Relaxed structures: I41/amd NbBO4(110) on Fm-3m PbTe(111)

3 cells of NbBO4(110) on 4 of PbTe(111), with [1-1-3] along [01-1]; the film is strained by +4.7% and −3.1% in the plane and −0.8% along its normal. The learned potential PET-MAD placed the film on the substrate, for up to three pairs of terminations. DFT then relaxed up to 6 Å on each side of the interface, with the rest of the substrate held and the rest of the film rigid, and the same atoms of each slab alone.

The interface (24 B, 24 Nb, 96 O, 24 Pb and 24 Te atoms), relaxed in r2SCAN+rVV10:
192
Lattice="4.6017 7.9703 0 -9.2034 0 0 0 0 56" pbc="T T F"
Pb -4.591 0.081 7.525
Pb 0.011 0.081 7.525
Te -4.608 2.635 9.011
Te -0.006 2.635 9.011
Te -2.294 6.653 8.994
Te 2.307 6.653 8.994
Pb -6.903 1.402 10.764
Pb -2.301 1.402 10.764
Pb -4.594 5.352 11.091
Pb 0.008 5.352 11.091
Te -4.602 0 12.822
Te 0 0 12.822
Te -2.301 3.985 12.822
Te 2.301 3.985 12.822
Pb -4.602 2.657 14.701
Pb 0 2.657 14.701
Pb -2.301 6.642 14.701
Pb 2.301 6.642 14.701
Te -6.902 1.328 16.58
Te -2.301 1.328 16.58
Te -4.602 5.314 16.58
Te 0 5.314 16.58
Pb -4.602 0 18.458
Pb 0 0 18.458
Pb -2.301 3.985 18.458
Pb 2.301 3.985 18.458
Te -4.602 2.657 20.337
Te 0 2.657 20.337
Te -2.301 6.642 20.337
Te 2.301 6.642 20.337
Pb -6.902 1.328 22.215
Pb -2.301 1.328 22.215
Pb -4.602 5.314 22.215
Pb 0 5.314 22.215
Te -4.595 0.007 24.068
Te -0.003 0.012 24.074
Te -2.306 4.004 24.067
Te 2.3 4.005 24.063
Pb -2.311 6.587 25.822
Pb 2.312 6.656 25.813
Pb -0.002 2.593 26.15
Pb -4.604 2.598 26.168
Te -4.544 5.351 27.801
Te -0.049 5.35 27.825
Te -2.297 1.319 27.867
Te -6.926 1.357 27.973
Pb -2.292 3.96 29.31
Pb 2.277 3.967 29.344
O -0.563 0.175 31.39
O -3.988 0.555 31.382
O -5.141 2.833 31.367
O 0.582 3.221 31.353
O -0.574 5.487 31.389
O -3.983 5.878 31.392
B -4.567 1.692 32.13
B 0.014 4.359 32.149
B -4.576 7.01 32.138
Nb 0.015 1.676 32.394
Nb -4.562 4.362 32.405
Nb 0.027 7.02 32.387
O -5.506 0.842 32.968
O -3.642 2.555 32.974
O -0.899 3.491 32.977
O 0.961 5.211 32.961
O -5.504 6.15 32.976
O -3.647 7.868 32.978
O -1.447 1.284 33.695
O -7.703 2.107 33.68
O -6.049 3.943 33.685
O -3.095 4.765 33.695
O -1.444 6.607 33.695
O 1.498 7.418 33.694
Nb -6.874 0.372 34.457
B -2.278 0.365 34.491
B -6.878 3.025 34.483
Nb -2.273 3.025 34.461
B -2.267 5.688 34.493
Nb 2.326 5.68 34.456
O 1.539 3.961 35.249
O -3.06 1.304 35.256
O -6.091 2.091 35.251
O -1.484 4.747 35.254
O -3.056 6.62 35.258
O 3.112 7.401 35.255
O -8.393 0.762 35.833
O -0.756 2.634 35.833
O -3.789 3.418 35.835
O -5.357 5.291 35.83
O 0.812 6.074 35.835
O -0.754 7.95 35.832
Nb -4.575 1.698 36.643
B 0.027 1.698 36.635
B -4.575 4.355 36.635
Nb 0.026 4.355 36.643
Nb -4.575 7.012 36.643
B 0.027 7.011 36.635
O -0.782 0.78 37.428
O 0.83 2.616 37.433
O -5.384 3.437 37.428
O -3.771 5.273 37.433
O -0.782 6.094 37.428
O 0.83 7.93 37.433
O -6.073 1.288 38.024
O -3.081 2.108 38.031
O -1.472 3.945 38.024
O 1.521 4.765 38.031
O 3.13 6.602 38.024
O -3.081 7.421 38.031
B -6.876 0.37 38.824
Nb -2.275 0.37 38.815
Nb -6.877 3.027 38.815
B -2.274 3.026 38.824
Nb -2.275 5.684 38.815
B 2.328 5.683 38.824
O -7.655 1.303 39.623
O -1.491 2.094 39.619
O -3.054 3.96 39.623
O -6.093 4.751 39.619
O 1.548 6.616 39.623
O -1.491 7.408 39.619
O -3.794 0.765 40.198
O -5.352 2.631 40.194
O 0.808 3.422 40.198
O -0.751 5.287 40.194
O -3.794 6.078 40.198
O 3.851 7.944 40.194
B -4.575 1.698 40.994
Nb 0.026 1.698 41.002
Nb -4.575 4.355 41.002
B 0.027 4.355 40.994
B -4.575 7.011 40.994
Nb 0.026 7.012 41.002
O -5.384 0.78 41.787
O -3.771 2.616 41.793
O -0.782 3.437 41.787
O 0.83 5.273 41.793
O -5.384 6.094 41.787
O -3.771 7.93 41.793
O -1.472 1.288 42.383
O -7.683 2.108 42.39
O -6.074 3.945 42.383
O -3.081 4.765 42.39
O -1.472 6.602 42.383
O 1.521 7.421 42.39
Nb -6.877 0.37 43.175
B -2.274 0.37 43.184
B -6.876 3.026 43.184
Nb -2.275 3.027 43.175
B -2.274 5.683 43.184
Nb 2.327 5.684 43.175
O -3.059 1.306 43.976
O -6.09 2.092 43.974
O 1.542 3.963 43.976
O -1.488 4.748 43.974
O -3.059 6.62 43.976
O 3.114 7.405 43.974
O -0.754 2.635 44.548
O -5.356 5.292 44.548
O -0.754 7.948 44.548
O -8.394 0.763 44.55
O -3.792 3.42 44.55
O 0.81 6.077 44.55
B 0.026 1.698 45.321
B -4.576 4.355 45.321
B 0.026 7.012 45.321
Nb -4.576 1.7 45.372
Nb 0.026 4.356 45.372
Nb -4.576 7.013 45.372
O -0.811 0.788 46.115
O 0.861 2.61 46.116
O -5.413 3.445 46.115
O -3.74 5.267 46.116
O -0.811 6.102 46.115
O 0.861 7.924 46.116
O -5.944 1.217 46.824
O -3.212 2.182 46.83
O -1.342 3.874 46.824
O 1.389 4.839 46.83
O 3.259 6.53 46.824
O -3.212 7.496 46.83
Nb -2.276 0.368 47.425
Nb -6.878 3.025 47.425
Nb -2.276 5.682 47.425
B -6.876 0.369 47.688
B -2.275 3.025 47.688
B 2.327 5.682 47.688
O -7.435 1.513 48.442
O -1.709 1.885 48.436
O -2.834 4.169 48.442
O -6.311 4.542 48.436
O 1.768 6.826 48.442
O -1.709 7.199 48.436

The strained slab of I41/amd NbBO4(110) alone (24 B, 24 Nb and 96 O atoms), relaxed in r2SCAN+rVV10:
144
Lattice="4.6017 7.9703 0 -9.2034 0 0 0 0 30.24" pbc="T T F"
O -0.539 0.196 6.601
O -3.999 0.57 6.603
O -5.141 2.853 6.601
O 0.603 3.227 6.603
O -0.54 5.51 6.601
O -3.999 5.884 6.603
B -4.572 1.711 7.346
B 0.03 4.368 7.346
B -4.572 7.025 7.346
Nb 0.03 1.712 7.605
Nb -4.572 4.368 7.605
Nb 0.03 7.025 7.605
O -5.509 0.855 8.197
O -3.639 2.567 8.202
O -0.908 3.513 8.197
O 0.963 5.223 8.203
O -5.509 6.169 8.197
O -3.639 7.88 8.202
O -1.445 1.3 8.912
O -7.702 2.123 8.915
O -6.047 3.957 8.912
O -3.1 4.779 8.915
O -1.445 6.614 8.912
O 1.501 7.436 8.915
Nb -6.873 0.383 9.66
B -2.271 0.383 9.706
B -6.873 3.04 9.706
Nb -2.271 3.04 9.66
B -2.271 5.697 9.706
Nb 2.331 5.696 9.66
O -3.056 1.319 10.478
O -6.084 2.103 10.475
O 1.545 3.975 10.478
O -1.482 4.76 10.474
O -3.056 6.632 10.478
O 3.119 7.417 10.474
O -0.753 2.649 11.05
O -5.355 5.305 11.05
O -0.753 7.962 11.05
O -8.387 0.774 11.054
O -3.785 3.431 11.054
O 0.816 6.088 11.054
B 0.03 1.711 11.846
B -4.572 4.368 11.846
B 0.03 7.025 11.846
Nb -4.572 1.711 11.855
Nb 0.029 4.368 11.855
Nb -4.572 7.025 11.855
O -0.779 0.794 12.639
O 0.833 2.629 12.645
O -5.381 3.451 12.639
O -3.768 5.286 12.645
O -0.779 6.107 12.639
O 0.833 7.943 12.645
O -6.071 1.301 13.235
O -3.078 2.121 13.242
O -1.469 3.958 13.235
O 1.524 4.778 13.242
O 3.133 6.615 13.235
O -3.078 7.435 13.242
B -6.873 0.383 14.036
Nb -2.272 0.384 14.027
Nb -6.874 3.04 14.027
B -2.271 3.04 14.036
Nb -2.272 5.697 14.027
B 2.331 5.697 14.036
O -7.652 1.316 14.834
O -1.488 2.107 14.831
O -3.051 3.973 14.834
O -6.09 4.764 14.831
O 1.551 6.63 14.834
O -1.488 7.421 14.831
O -3.791 0.778 15.409
O -5.349 2.644 15.405
O 0.811 3.435 15.409
O -0.748 5.301 15.405
O -3.791 6.092 15.409
O 3.854 7.958 15.405
B -4.572 1.711 16.205
Nb 0.029 1.711 16.214
Nb -4.572 4.368 16.214
B 0.03 4.368 16.205
B -4.572 7.025 16.205
Nb 0.029 7.025 16.214
O -5.381 0.794 16.998
O -3.768 2.629 17.004
O -0.779 3.451 16.998
O 0.833 5.286 17.004
O -5.381 6.107 16.998
O -3.768 7.943 17.004
O -1.469 1.301 17.594
O -7.68 2.121 17.601
O -6.071 3.958 17.594
O -3.078 4.778 17.601
O -1.469 6.615 17.594
O 1.524 7.435 17.601
Nb -6.874 0.384 18.386
B -2.271 0.383 18.395
B -6.873 3.04 18.395
Nb -2.272 3.04 18.386
B -2.271 5.697 18.395
Nb 2.33 5.697 18.386
O -3.056 1.319 19.187
O -6.086 2.105 19.186
O 1.545 3.976 19.187
O -1.485 4.762 19.186
O -3.056 6.633 19.187
O 3.117 7.419 19.186
O -8.391 0.776 19.762
O -0.751 2.648 19.76
O -3.789 3.433 19.762
O -5.353 5.305 19.76
O 0.813 6.09 19.762
O -0.751 7.962 19.76
B 0.029 1.711 20.532
B -4.573 4.368 20.532
B 0.029 7.025 20.532
Nb -4.573 1.713 20.584
Nb 0.029 4.37 20.584
Nb -4.573 7.027 20.584
O -0.808 0.802 21.326
O 0.864 2.623 21.328
O -5.41 3.459 21.326
O -3.737 5.28 21.328
O -0.808 6.115 21.326
O 0.864 7.937 21.328
O -5.941 1.23 22.035
O -3.209 2.196 22.041
O -1.339 3.887 22.035
O 1.392 4.852 22.041
O 3.262 6.544 22.035
O -3.209 7.509 22.041
Nb -2.273 0.382 22.636
Nb -6.875 3.038 22.636
Nb -2.273 5.695 22.636
B -6.873 0.382 22.9
B -2.272 3.039 22.9
B 2.33 5.695 22.9
O -1.706 1.898 23.647
O -6.308 4.555 23.647
O -1.706 7.212 23.647
O -7.433 1.526 23.653
O -2.831 4.183 23.653
O 1.771 6.839 23.653
